Relaxed structures from a DFT study of an O vacancy holding one H in amorphous In-Zn oxide (In:Zn = 1:3)

They can include metastable forms and reference structures, such as a clean host or a free molecule. Learned potentials proposed many of the starting structures, and made any amorphous part.

A periodic cell (HIn18O80Zn54, charge +1), relaxed in r2SCAN:
153
Lattice="12.4634 0 0 0 12.4634 0 0 0 12.4634" pbc="T T T"
O 10.477 3.402 0.038
O 10.469 6.979 0.195
O 3.333 3.692 0.343
Zn 7.697 7.753 0.405
Zn 4.311 2.054 0.836
Zn 7.248 4.798 0.815
Zn 11.003 5.034 0.911
Zn 4.106 5.378 0.946
In 10.565 9.093 0.961
O 6.19 11.843 0.967
O 0.705 1.998 1.089
Zn 2.862 8.156 1.222
O 4.834 8.788 1.218
Zn 0.778 10.441 1.209
Zn 9.975 12.126 1.241
Zn 9.046 2.777 1.277
Zn 1.612 3.982 1.266
O 0.137 8.461 1.37
O 8.937 10.407 1.37
In 4.32 10.985 1.374
O 3.249 0.488 1.569
O 2.594 6.346 1.746
O 5.764 2.537 1.916
O 8.851 4.6 1.944
O 5.788 5.606 1.929
O 2.471 9.958 1.908
O 11.6 11.166 1.948
Zn 6.725 0.905 1.964
O 8.824 1.058 2.115
O 7.839 7.621 2.275
O 11.44 5.747 2.715
In 5.749 7.641 2.809
Zn 0.441 1.774 2.983
In 9.347 6.289 2.992
O 10.239 8.365 2.966
Zn 5.515 4.027 3.07
O 1.399 3.474 3.215
In 12.226 7.726 3.416
In 8.548 9.538 3.434
Zn 3.029 0.505 3.573
O 4.058 11.303 3.623
Zn 2.973 6.398 3.662
O 6.491 9.551 3.667
H 11.261 1.588 3.797
Zn 0.249 4.827 3.95
O 6.639 0.583 4.01
In 11.704 11.318 3.999
O 1.049 0.281 4.124
O 3.929 4.777 4.085
O 3.896 8.152 4.052
In 2.651 9.822 4.093
In 8.688 0.719 4.203
O 0.519 9.596 4.233
Zn 5.845 11.311 4.303
O 9.514 11.298 4.337
O 1.221 6.519 4.437
Zn 2.758 3.366 4.72
O 6.278 3.706 4.845
O 8.81 5.636 4.939
O 6.114 6.94 4.868
O 3.641 1.59 5.111
Zn 5.649 1.873 5.127
Zn 10.955 2.276 5.325
O 11.652 4.063 5.413
O 11.348 7.279 5.355
Zn 5.454 8.787 5.373
Zn 8.04 3.929 5.509
Zn 5.201 5.318 5.453
O 9.035 2.208 5.574
O 8.729 8.809 5.68
Zn 10.559 5.543 5.788
Zn 7.772 7.081 5.83
Zn 0.741 0.56 6.053
O 6.183 10.697 6.09
O 11.86 11.516 6.102
Zn 0.666 6.982 6.257
Zn 0.459 9.91 6.271
O 2.413 10.053 6.272
O 1.941 3.803 6.381
In 8.153 10.551 6.778
O 11.849 1.679 7.028
Zn 0.177 3.492 7.048
O 5.787 1.702 7.068
In 10.347 8.203 7.061
O 4.803 8.604 7.212
In 3.764 1.188 7.408
O 4.722 5.24 7.358
Zn 2.934 8.469 7.383
O 12.384 8.546 7.444
O 7.796 3.814 7.53
O 8.704 0.014 7.601
O 10.318 6.165 7.601
Zn 10.695 11.989 7.629
O 1.755 0.456 7.714
Zn 8.453 1.947 7.722
O 2.003 6.804 7.674
O 7.412 6.844 7.723
Zn 5.305 10.438 7.836
Zn 5.449 6.929 7.942
O 9.957 10.086 7.947
In 5.748 3.514 8.129
In 2.641 4.767 8.054
Zn 2.355 11.097 8.069
Zn 8.607 5.434 8.342
O 4.139 11.799 8.53
O 3.692 2.886 8.622
O 7.096 10.167 8.641
O 0.347 4.274 8.789
Zn 0.32 1.255 8.955
Zn 11.417 5.577 9.131
Zn 0.845 8.051 9.067
O 2.133 9.511 9.126
Zn 7.367 8.303 9.258
Zn 7.481 12.012 9.287
O 11.413 12.348 9.432
O 8.785 2.064 9.722
O 9.205 7.953 9.694
O 5.67 7.517 9.797
O 9.681 5.052 9.941
O 6.226 0.674 10.089
In 9.721 9.873 10.05
O 5.78 3.905 10.213
O 2.686 4.856 10.184
O 12.345 6.922 10.174
Zn 9.781 0.643 10.47
Zn 4.607 12.243 10.499
O 0.746 2.019 10.735
Zn 3.84 3.237 10.655
Zn 0.899 4.056 10.677
Zn 6.006 5.753 10.775
O 8.659 11.484 10.818
Zn 6.861 2.232 10.859
Zn 9.214 3.546 10.966
Zn 2.895 6.488 11.022
Zn 2.354 9.957 11.002
Zn 9.41 6.607 11.063
Zn 11.93 11.545 11.191
O 3.777 1.362 11.398
O 11.197 9.761 11.51
O 4.172 10.548 11.525
In 5.165 8.622 11.566
O 2.139 8.092 11.745
O 7.194 9.134 11.693
O 7.606 6.131 11.848
O 4.59 6.538 11.904
O 1.263 11.365 11.918
O 10.796 0.426 12.132
Zn 11.788 2.095 12.184
In 0.197 7.12 12.191
In 1.955 0.882 12.289
O 7.725 3.134 12.269
O 0.453 4.984 12.419
Zn 7.541 10.905 12.434

A periodic cell (HIn18O80Zn54, charge +1), relaxed in HSE06:
153
Lattice="12.4634 0 0 0 12.4634 0 0 0 12.4634" pbc="T T T"
O 10.489 3.402 0.027
O 10.473 6.985 0.195
O 3.342 3.701 0.349
Zn 7.677 7.744 0.415
Zn 7.268 4.797 0.824
Zn 4.292 2.057 0.852
Zn 10.999 5.038 0.911
Zn 4.124 5.383 0.962
In 10.573 9.084 0.958
O 6.184 11.822 0.994
O 0.723 1.998 1.083
Zn 2.87 8.147 1.212
O 4.838 8.777 1.229
Zn 0.785 10.433 1.206
Zn 9.052 2.777 1.258
Zn 1.621 4 1.262
Zn 9.988 12.12 1.25
O 0.131 8.453 1.365
O 8.956 10.391 1.358
In 4.317 10.976 1.378
O 3.248 0.474 1.567
O 2.602 6.341 1.745
O 5.751 2.521 1.932
O 8.877 4.604 1.941
O 5.802 5.61 1.944
O 2.479 9.95 1.908
O 11.62 11.177 1.95
Zn 6.723 0.896 1.979
O 8.827 1.06 2.114
O 7.845 7.612 2.283
O 11.43 5.759 2.719
In 5.765 7.649 2.82
Zn 0.449 1.786 2.978
In 9.347 6.289 2.994
O 10.237 8.363 2.958
Zn 5.524 4.024 3.076
O 1.391 3.487 3.217
In 12.218 7.732 3.407
In 8.567 9.547 3.422
Zn 3.034 0.488 3.588
O 4.059 11.287 3.627
Zn 2.971 6.396 3.657
O 6.523 9.551 3.655
H 11.25 1.567 3.811
O 6.659 0.571 4.029
Zn 0.238 4.838 3.953
O 3.904 8.156 4.047
In 11.723 11.335 3.989
O 1.047 0.292 4.124
O 3.933 4.781 4.087
In 2.656 9.809 4.082
In 8.702 0.713 4.188
O 0.526 9.605 4.21
Zn 5.858 11.297 4.293
O 9.545 11.31 4.277
O 1.215 6.54 4.419
Zn 2.757 3.376 4.728
O 6.274 3.704 4.855
O 8.805 5.636 4.933
O 6.117 6.953 4.874
O 3.644 1.595 5.123
Zn 5.658 1.866 5.141
O 11.351 7.283 5.338
Zn 10.946 2.292 5.354
O 11.64 4.08 5.418
Zn 5.203 5.324 5.448
Zn 5.443 8.784 5.377
Zn 8.039 3.918 5.51
O 9.028 2.188 5.564
O 8.739 8.826 5.685
Zn 10.547 5.56 5.786
Zn 7.778 7.088 5.832
Zn 0.737 0.562 6.059
O 6.187 10.669 6.082
O 11.853 11.519 6.092
Zn 0.678 6.983 6.242
Zn 0.468 9.921 6.24
O 2.416 10.057 6.256
O 1.935 3.868 6.373
In 8.132 10.522 6.812
O 11.876 1.703 7.03
Zn 0.184 3.519 7.048
In 10.366 8.219 7.016
O 5.787 1.712 7.087
O 4.784 8.603 7.217
In 3.771 1.196 7.413
O 4.723 5.249 7.358
Zn 2.92 8.486 7.397
O 12.39 8.555 7.408
O 7.791 3.811 7.531
O 10.309 6.205 7.593
Zn 10.684 11.945 7.634
O 8.697 12.446 7.599
O 1.771 0.465 7.707
Zn 8.431 1.927 7.724
O 1.999 6.812 7.677
O 7.409 6.857 7.724
Zn 5.294 10.435 7.823
Zn 5.453 6.942 7.944
O 9.947 10.052 7.965
In 5.742 3.533 8.114
In 2.646 4.785 8.051
Zn 2.371 11.106 8.054
Zn 8.606 5.443 8.331
O 4.147 11.813 8.522
O 3.692 2.9 8.596
O 7.073 10.159 8.645
O 0.328 4.298 8.789
Zn 0.316 1.248 8.948
Zn 0.825 8.065 9.047
Zn 11.402 5.602 9.129
O 2.113 9.531 9.121
Zn 7.35 8.304 9.284
Zn 7.482 11.985 9.311
O 11.416 12.333 9.424
O 8.784 2.044 9.721
O 5.65 7.513 9.809
O 9.167 7.959 9.756
O 9.671 5.05 9.934
O 6.245 0.636 10.147
In 9.745 9.848 10.063
O 5.779 3.901 10.192
O 2.682 4.85 10.17
O 12.321 6.957 10.171
Zn 9.781 0.614 10.461
Zn 4.601 12.242 10.506
Zn 3.84 3.23 10.637
O 0.743 2.014 10.732
Zn 0.896 4.051 10.663
Zn 6.869 2.239 10.838
Zn 6 5.752 10.781
O 8.676 11.447 10.816
Zn 9.227 3.532 10.956
Zn 2.893 6.467 11.039
Zn 2.346 9.949 11.002
Zn 9.398 6.585 11.078
Zn 11.93 11.552 11.2
O 3.759 1.363 11.395
O 11.207 9.764 11.518
O 4.164 10.528 11.53
In 5.152 8.615 11.578
O 2.126 8.078 11.741
O 7.158 9.127 11.717
O 7.595 6.127 11.859
O 4.585 6.541 11.911
O 1.266 11.374 11.918
O 10.79 0.428 12.13
Zn 11.796 2.086 12.193
In 0.185 7.125 12.179
In 1.957 0.879 12.291
O 7.73 3.136 12.262
O 0.453 5.003 12.41
Zn 7.537 10.889 12.445

A periodic cell (HIn18O80Zn54, net moment 1 μB), relaxed in r2SCAN:
153
Lattice="12.4634 0 0 0 12.4634 0 0 0 12.4634" pbc="T T T"
O 10.527 3.368 0.169
O 10.566 6.912 0.152
O 3.368 3.647 0.378
Zn 7.673 7.843 0.383
Zn 4.313 1.978 0.883
Zn 11.089 5.033 0.94
In 10.636 9.071 0.881
O 6.221 11.861 0.933
Zn 7.29 4.885 0.972
Zn 4.135 5.327 0.99
O 0.764 1.994 1.053
Zn 0.85 10.387 1.124
Zn 1.617 3.931 1.246
Zn 2.867 8.113 1.205
O 4.862 8.765 1.207
O 8.938 10.348 1.177
Zn 9.968 12.084 1.216
O 0.218 8.411 1.268
In 4.362 10.969 1.323
Zn 9.076 2.824 1.44
O 3.215 0.409 1.524
O 2.626 6.311 1.748
O 11.636 11.074 1.78
O 2.523 9.929 1.857
Zn 6.767 0.864 2.041
O 8.808 1.031 2.036
O 8.909 4.65 2.042
O 5.774 5.571 2.033
O 5.675 2.423 2.088
O 7.876 7.586 2.245
O 11.514 5.727 2.692
In 5.794 7.652 2.821
O 10.288 8.388 2.846
Zn 0.259 1.835 2.944
In 9.462 6.331 3.125
O 1.371 3.456 3.223
Zn 5.518 3.983 3.167
In 12.281 7.74 3.331
In 8.579 9.583 3.277
H 11.159 1.608 3.407
Zn 2.999 0.476 3.506
O 6.533 9.58 3.573
O 4.118 11.304 3.566
Zn 3.037 6.386 3.66
Zn 0.31 4.886 3.933
In 11.77 11.334 3.85
O 3.943 8.158 4.02
In 2.709 9.821 4.026
O 9.651 11.318 3.986
O 0.99 0.311 4.096
O 6.837 0.568 4.101
O 0.567 9.624 4.094
In 8.953 0.81 4.154
O 3.903 4.736 4.178
Zn 5.919 11.323 4.251
O 1.293 6.65 4.367
Zn 2.723 3.281 4.707
O 6.332 3.698 4.939
O 6.065 6.936 4.889
O 3.706 1.548 4.957
O 8.765 5.688 5.016
Zn 5.707 1.818 5.148
O 11.175 7.138 5.086
Zn 5.388 8.774 5.405
Zn 5.183 5.294 5.533
O 8.752 8.934 5.474
Zn 7.758 7.208 5.732
O 12.258 4.719 5.794
Zn 7.9 4.103 5.88
Zn 10.44 5.239 5.93
Zn 0.587 0.536 6.014
O 6.13 10.612 6.038
O 11.839 11.387 6.034
Zn 0.52 9.822 6.11
Zn 0.516 6.625 6.178
O 2.448 10.008 6.189
O 2.12 3.196 6.566
O 9.561 3.351 6.617
Zn 9.848 1.477 6.705
In 10.392 8.189 6.691
In 8.086 10.464 6.776
Zn 0.151 3.288 6.979
O 5.578 1.817 7.081
O 11.764 1.565 7.173
O 12.408 8.4 7.195
In 3.506 1.422 7.285
Zn 2.842 8.345 7.269
O 4.696 8.637 7.253
O 4.63 5.262 7.414
O 8.898 12.385 7.436
O 1.668 0.386 7.643
O 10.264 6.29 7.609
O 1.942 6.675 7.603
O 7.332 7.42 7.605
Zn 10.821 11.576 7.674
Zn 5.205 10.514 7.775
O 7.474 4.484 7.877
Zn 5.433 6.957 7.921
O 9.89 9.837 7.933
Zn 2.384 11.069 7.968
In 2.55 4.673 8.074
In 5.646 3.519 8.275
Zn 9.021 3.441 8.502
Zn 8.511 6.164 8.49
O 4.086 11.887 8.492
O 7.009 10.356 8.624
O 0.319 4.197 8.746
O 3.639 2.887 8.801
Zn 0.776 8.004 8.904
Zn 0.29 1.144 8.956
Zn 11.422 5.556 9.02
O 2.031 9.49 9.023
Zn 7.572 12.193 9.165
Zn 7.163 8.564 9.395
O 11.421 12.175 9.413
O 5.609 7.454 9.816
O 8.938 7.8 9.841
O 8.913 2.148 9.894
O 9.661 4.94 9.879
In 9.696 9.695 10.025
O 12.284 6.932 10.078
O 6.326 0.703 10.164
O 2.61 4.847 10.214
Zn 9.839 0.574 10.408
O 5.74 3.873 10.376
Zn 4.624 12.303 10.384
Zn 0.852 3.987 10.643
O 0.71 1.945 10.708
O 8.703 11.421 10.678
Zn 3.797 3.257 10.78
Zn 6.033 5.732 10.833
Zn 2.373 9.941 10.871
Zn 6.824 2.262 11.028
Zn 2.947 6.451 11.015
Zn 9.21 3.611 11.232
Zn 9.417 6.473 11.156
Zn 11.923 11.447 11.194
O 3.809 1.326 11.43
O 11.226 9.637 11.399
O 4.17 10.543 11.461
In 5.067 8.588 11.566
O 7.102 9.157 11.607
O 2.211 8.082 11.686
O 1.282 11.317 11.837
O 7.613 6.128 11.933
O 4.608 6.489 11.96
O 10.811 0.369 12.094
In 0.246 7.087 12.079
In 1.961 0.827 12.246
Zn 11.789 2.03 12.211
Zn 7.524 10.957 12.294
O 7.701 3.178 12.431
O 0.481 4.954 12.375

A periodic cell (HIn18O80Zn54, net moment 1 μB), relaxed in HSE06:
153
Lattice="12.4634 0 0 0 12.4634 0 0 0 12.4634" pbc="T T T"
O 10.562 6.918 0.147
O 10.537 3.37 0.171
O 3.374 3.655 0.379
Zn 7.667 7.835 0.393
Zn 4.292 1.983 0.898
Zn 11.092 5.041 0.938
In 10.642 9.069 0.887
O 0.781 1.984 1.05
Zn 7.303 4.888 0.972
Zn 4.144 5.337 0.996
O 6.211 11.841 0.953
Zn 0.853 10.37 1.123
Zn 1.623 3.931 1.242
Zn 2.881 8.108 1.191
O 4.871 8.759 1.213
O 8.951 10.334 1.181
Zn 9.979 12.074 1.223
O 0.203 8.401 1.271
In 4.358 10.959 1.327
Zn 9.073 2.82 1.423
O 3.218 0.395 1.521
O 2.631 6.311 1.744
O 11.645 11.067 1.787
O 2.529 9.92 1.858
Zn 6.755 0.86 2.046
O 8.801 1.027 2.033
O 5.781 5.578 2.036
O 5.671 2.423 2.087
O 8.902 4.638 2.058
O 7.873 7.574 2.253
O 11.489 5.735 2.698
In 5.804 7.66 2.832
O 10.278 8.373 2.839
Zn 0.273 1.821 2.942
In 9.447 6.322 3.115
O 1.352 3.461 3.224
Zn 5.531 3.988 3.167
In 12.263 7.742 3.335
In 8.594 9.576 3.279
H 11.147 1.535 3.4
Zn 3.007 0.457 3.517
O 6.562 9.578 3.559
O 4.114 11.284 3.57
Zn 3.027 6.387 3.652
In 11.782 11.341 3.847
Zn 0.293 4.895 3.93
O 3.947 8.16 4.016
In 2.707 9.805 4.018
O 9.667 11.308 3.966
O 0.993 0.303 4.096
O 6.837 0.557 4.11
In 8.943 0.777 4.129
O 0.569 9.626 4.076
O 3.903 4.741 4.174
Zn 5.922 11.302 4.249
O 1.281 6.658 4.35
Zn 2.722 3.29 4.703
O 6.333 3.702 4.943
O 6.066 6.946 4.892
O 3.701 1.555 4.959
O 8.771 5.701 5.01
O 11.185 7.16 5.097
Zn 5.708 1.821 5.156
Zn 5.371 8.764 5.418
Zn 5.179 5.297 5.526
O 8.766 8.942 5.49
Zn 7.761 7.22 5.731
O 12.246 4.724 5.789
Zn 7.906 4.111 5.878
Zn 10.435 5.252 5.937
Zn 0.589 0.526 6.02
O 6.148 10.587 6.033
O 11.842 11.386 6.027
Zn 0.521 9.819 6.088
Zn 0.513 6.63 6.167
O 2.445 10.01 6.175
O 2.125 3.221 6.569
O 9.549 3.345 6.624
Zn 9.871 1.48 6.707
In 10.4 8.196 6.696
In 8.094 10.46 6.783
Zn 0.156 3.307 6.984
O 5.558 1.84 7.089
O 11.781 1.574 7.167
O 12.406 8.415 7.192
In 3.498 1.454 7.277
Zn 2.827 8.362 7.286
O 4.681 8.638 7.262
O 4.622 5.275 7.411
O 8.912 12.372 7.411
O 1.689 0.398 7.638
O 10.264 6.308 7.609
O 1.934 6.678 7.599
O 7.328 7.419 7.605
Zn 10.819 11.563 7.672
Zn 5.218 10.513 7.766
O 7.46 4.489 7.876
Zn 5.431 6.968 7.928
O 9.894 9.829 7.946
Zn 2.408 11.077 7.953
In 2.545 4.689 8.075
In 5.629 3.544 8.263
Zn 9.004 3.453 8.505
Zn 8.513 6.169 8.481
O 4.101 11.884 8.489
O 7.019 10.351 8.616
O 0.315 4.213 8.748
O 3.634 2.908 8.789
Zn 0.761 8.016 8.901
Zn 0.295 1.136 8.955
Zn 11.418 5.571 9.029
O 2.022 9.502 9.02
Zn 7.563 12.172 9.182
Zn 7.161 8.559 9.395
O 11.428 12.172 9.41
O 5.604 7.462 9.826
O 8.934 7.818 9.848
O 8.923 2.143 9.888
O 9.656 4.944 9.879
In 9.701 9.696 10.028
O 12.279 6.947 10.088
O 6.338 0.681 10.202
O 2.607 4.851 10.207
Zn 9.845 0.563 10.408
O 5.738 3.877 10.359
Zn 4.62 12.311 10.379
Zn 0.858 3.985 10.639
O 0.709 1.944 10.712
O 8.71 11.409 10.676
Zn 3.797 3.256 10.773
Zn 6.031 5.737 10.84
Zn 2.371 9.931 10.874
Zn 6.829 2.276 11.007
Zn 2.948 6.447 11.025
Zn 9.412 6.48 11.148
Zn 9.23 3.595 11.226
Zn 11.921 11.448 11.198
O 3.789 1.326 11.426
O 11.21 9.645 11.408
O 4.166 10.52 11.468
In 5.078 8.591 11.576
O 7.095 9.152 11.621
O 2.186 8.07 11.686
O 1.281 11.319 11.841
O 7.614 6.13 11.933
O 4.607 6.504 11.96
O 10.811 0.369 12.097
In 0.235 7.087 12.081
In 1.963 0.816 12.247
Zn 11.797 2.022 12.224
Zn 7.523 10.943 12.311
O 7.71 3.182 12.419
O 0.479 4.967 12.376

A periodic cell (HIn18O80Zn54, charge -1), relaxed in r2SCAN:
153
Lattice="12.4634 0 0 0 12.4634 0 0 0 12.4634" pbc="T T T"
O 10.544 3.367 0.171
O 10.569 6.918 0.152
O 3.405 3.65 0.363
Zn 7.681 7.854 0.4
Zn 4.314 1.966 0.888
In 10.643 9.086 0.874
O 6.208 11.853 0.922
O 0.842 2.039 0.999
Zn 7.321 4.883 0.993
Zn 11.08 5.036 0.951
Zn 4.178 5.311 1.005
Zn 0.858 10.386 1.12
Zn 1.654 3.973 1.228
Zn 2.863 8.085 1.21
O 4.856 8.742 1.216
O 8.93 10.332 1.153
O 0.227 8.407 1.264
In 4.361 10.953 1.331
Zn 9.949 12.089 1.268
O 3.215 0.39 1.518
Zn 9.114 2.808 1.475
O 2.647 6.277 1.758
O 11.64 11.059 1.76
O 2.522 9.904 1.853
O 8.961 4.663 2.036
Zn 6.761 0.85 2.051
O 8.782 1.029 2.064
O 5.671 2.423 2.091
O 5.801 5.559 2.058
O 7.88 7.575 2.26
O 11.537 5.74 2.69
In 5.8 7.643 2.837
O 10.289 8.388 2.834
Zn 0.264 1.892 2.885
H 11.165 1.756 3.07
O 1.413 3.482 3.207
Zn 5.537 3.964 3.19
In 9.483 6.337 3.154
In 12.278 7.755 3.329
In 8.573 9.585 3.268
Zn 2.974 0.466 3.502
O 6.525 9.568 3.564
O 4.083 11.286 3.574
Zn 3.045 6.367 3.675
In 11.745 11.36 3.836
Zn 0.325 4.889 3.924
O 9.637 11.316 3.889
O 3.941 8.146 4.033
In 2.69 9.797 4.029
O 0.96 0.339 4.075
O 6.766 0.527 4.077
O 0.551 9.643 4.093
In 8.898 0.818 4.226
O 3.925 4.73 4.202
Zn 5.889 11.293 4.257
O 1.299 6.676 4.364
Zn 2.729 3.276 4.707
O 6.067 6.932 4.907
O 3.69 1.538 4.954
O 6.358 3.679 4.964
O 8.76 5.683 5.027
Zn 5.707 1.79 5.148
O 11.15 7.145 5.072
Zn 5.378 8.756 5.427
O 8.733 8.948 5.486
Zn 5.214 5.276 5.553
Zn 7.764 7.207 5.748
O 12.275 4.737 5.786
Zn 7.94 4.066 5.906
Zn 0.57 0.545 5.995
Zn 10.445 5.248 5.963
O 6.108 10.581 6.048
O 11.811 11.401 6.028
Zn 0.499 9.857 6.115
Zn 0.516 6.631 6.172
O 2.435 9.998 6.193
Zn 9.892 1.553 6.428
O 2.113 3.193 6.568
O 9.635 3.449 6.703
In 10.391 8.214 6.684
In 8.074 10.491 6.793
Zn 0.134 3.298 6.978
O 5.556 1.799 7.08
O 11.752 1.568 7.153
O 12.42 8.395 7.168
In 3.488 1.418 7.28
Zn 2.828 8.339 7.266
O 4.683 8.615 7.275
O 4.629 5.244 7.426
O 8.839 12.4 7.493
O 1.655 0.377 7.628
O 10.27 6.329 7.622
O 1.94 6.666 7.605
O 7.33 7.381 7.622
Zn 10.745 11.681 7.648
Zn 5.2 10.495 7.798
O 7.473 4.44 7.901
Zn 5.43 6.94 7.939
O 9.909 9.864 7.92
Zn 2.375 11.065 7.968
In 2.548 4.666 8.076
In 5.645 3.495 8.284
Zn 9.036 3.383 8.525
Zn 8.516 6.126 8.492
O 4.076 11.874 8.504
O 6.995 10.341 8.643
O 0.312 4.204 8.744
O 3.634 2.876 8.806
Zn 0.265 1.14 8.939
Zn 0.763 8.007 8.891
Zn 11.413 5.557 9.023
O 2.018 9.488 9.026
Zn 7.6 12.222 9.136
Zn 7.171 8.555 9.407
O 11.4 12.183 9.42
O 5.616 7.437 9.829
O 8.95 7.824 9.845
O 9.655 4.955 9.892
O 8.896 2.156 9.957
In 9.72 9.718 10.005
O 12.278 6.939 10.07
O 6.348 0.683 10.186
O 2.607 4.835 10.214
Zn 9.832 0.576 10.44
O 5.749 3.857 10.387
Zn 4.647 12.285 10.388
Zn 0.846 3.973 10.642
O 0.704 1.936 10.684
O 8.704 11.417 10.684
Zn 3.81 3.252 10.786
Zn 6.046 5.716 10.844
Zn 2.372 9.929 10.872
Zn 6.85 2.251 11.047
Zn 2.946 6.427 11.033
Zn 9.414 6.497 11.156
Zn 11.915 11.46 11.204
Zn 9.211 3.639 11.261
O 3.83 1.316 11.425
O 11.247 9.635 11.387
O 4.167 10.526 11.463
In 5.066 8.572 11.574
O 7.089 9.149 11.618
O 2.217 8.067 11.688
O 1.285 11.314 11.828
O 7.618 6.132 11.949
O 4.613 6.472 11.968
O 10.811 0.369 12.126
In 0.235 7.093 12.069
In 1.979 0.819 12.216
Zn 11.806 2.021 12.234
Zn 7.521 10.961 12.278
O 0.488 4.969 12.363
O 7.713 3.179 12.461

A periodic cell (HIn18O80Zn54, charge -1), relaxed in HSE06:
153
Lattice="12.4634 0 0 0 12.4634 0 0 0 12.4634" pbc="T T T"
O 10.566 6.925 0.145
O 10.549 3.361 0.184
O 3.403 3.654 0.375
Zn 7.678 7.855 0.407
Zn 4.3 1.97 0.902
In 10.657 9.093 0.876
O 6.204 11.837 0.941
O 0.851 2.021 0.996
Zn 7.327 4.9 0.992
Zn 11.068 5.046 0.951
Zn 4.177 5.321 1.014
O 8.943 10.317 1.146
Zn 0.866 10.367 1.111
Zn 1.645 3.96 1.229
Zn 2.873 8.084 1.2
O 4.862 8.736 1.223
O 0.218 8.391 1.265
In 4.363 10.944 1.335
Zn 9.96 12.084 1.292
Zn 9.08 2.807 1.447
O 3.223 0.381 1.517
O 2.647 6.281 1.755
O 11.649 11.032 1.754
O 2.53 9.902 1.853
O 8.954 4.657 2.044
Zn 6.754 0.839 2.072
O 8.779 1.036 2.077
O 5.668 2.414 2.1
O 5.801 5.566 2.065
O 7.874 7.56 2.263
O 11.51 5.748 2.699
In 5.81 7.659 2.848
O 10.276 8.37 2.821
Zn 0.327 1.801 2.882
H 11.258 1.314 3.078
In 9.465 6.334 3.138
O 1.36 3.459 3.219
Zn 5.545 3.967 3.19
In 12.259 7.767 3.334
In 8.595 9.584 3.263
Zn 3.023 0.448 3.523
O 6.563 9.571 3.537
O 4.096 11.26 3.573
Zn 3.035 6.379 3.668
O 9.656 11.311 3.848
In 11.762 11.411 3.813
Zn 0.308 4.905 3.922
O 3.935 8.16 4.03
In 2.678 9.802 4.021
O 1.042 0.293 4.107
O 6.773 0.512 4.1
O 0.545 9.66 4.069
In 8.899 0.787 4.223
O 3.913 4.735 4.192
O 1.285 6.685 4.345
Zn 5.905 11.266 4.26
Zn 2.722 3.282 4.702
O 6.057 6.944 4.909
O 3.705 1.557 4.965
O 6.357 3.69 4.969
O 8.766 5.711 5.017
O 11.167 7.175 5.087
Zn 5.723 1.796 5.168
Zn 5.334 8.739 5.448
Zn 5.199 5.279 5.543
O 8.749 8.959 5.5
Zn 7.759 7.23 5.741
O 12.264 4.749 5.781
Zn 7.942 4.097 5.903
Zn 0.588 0.528 6.011
Zn 10.442 5.277 5.967
O 6.112 10.537 6.043
O 11.797 11.419 6.01
Zn 0.484 9.872 6.082
Zn 0.514 6.645 6.161
O 2.42 10.012 6.181
Zn 9.948 1.609 6.361
O 2.123 3.223 6.572
O 9.632 3.474 6.705
In 10.402 8.231 6.689
In 8.066 10.469 6.809
Zn 0.148 3.326 6.982
O 11.775 1.589 7.133
O 5.544 1.825 7.099
O 12.423 8.424 7.164
In 3.485 1.456 7.277
Zn 2.792 8.365 7.286
O 4.649 8.612 7.292
O 4.621 5.26 7.421
O 8.814 12.368 7.475
O 1.679 0.398 7.639
O 10.272 6.357 7.624
O 1.925 6.67 7.605
O 7.321 7.386 7.62
Zn 10.717 11.688 7.637
Zn 5.202 10.485 7.794
O 7.463 4.451 7.9
Zn 5.425 6.954 7.948
O 9.914 9.857 7.933
Zn 2.395 11.079 7.959
In 2.544 4.686 8.081
In 5.631 3.527 8.273
Zn 9.022 3.396 8.525
Zn 8.519 6.14 8.48
O 4.09 11.873 8.502
O 6.988 10.326 8.642
O 0.31 4.22 8.75
O 3.631 2.902 8.796
Zn 0.265 1.139 8.939
Zn 0.738 8.028 8.892
Zn 11.411 5.574 9.029
O 2.003 9.505 9.025
Zn 7.591 12.201 9.133
Zn 7.164 8.549 9.418
O 11.398 12.192 9.411
O 5.605 7.44 9.841
O 9.655 4.96 9.891
O 8.944 7.842 9.853
O 8.902 2.157 9.952
In 9.727 9.718 10.005
O 12.277 6.952 10.082
O 6.365 0.66 10.216
O 2.605 4.839 10.213
Zn 9.826 0.564 10.441
O 5.746 3.863 10.37
Zn 4.648 12.295 10.382
Zn 0.852 3.972 10.64
O 0.701 1.937 10.693
O 8.708 11.402 10.675
Zn 3.81 3.254 10.781
Zn 6.043 5.722 10.853
Zn 2.37 9.923 10.875
Zn 6.862 2.264 11.014
Zn 2.948 6.425 11.044
Zn 9.411 6.504 11.147
Zn 11.908 11.466 11.205
Zn 9.233 3.627 11.256
O 3.813 1.319 11.421
O 11.237 9.644 11.388
O 4.164 10.505 11.471
In 5.07 8.572 11.586
O 7.076 9.146 11.629
O 2.196 8.059 11.689
O 1.282 11.323 11.826
O 7.619 6.141 11.946
O 4.61 6.482 11.972
O 10.8 0.368 12.131
In 0.227 7.087 12.075
In 1.985 0.81 12.216
Zn 11.807 2.008 12.242
Zn 7.522 10.951 12.286
O 7.712 3.196 12.442
O 0.481 4.973 12.368
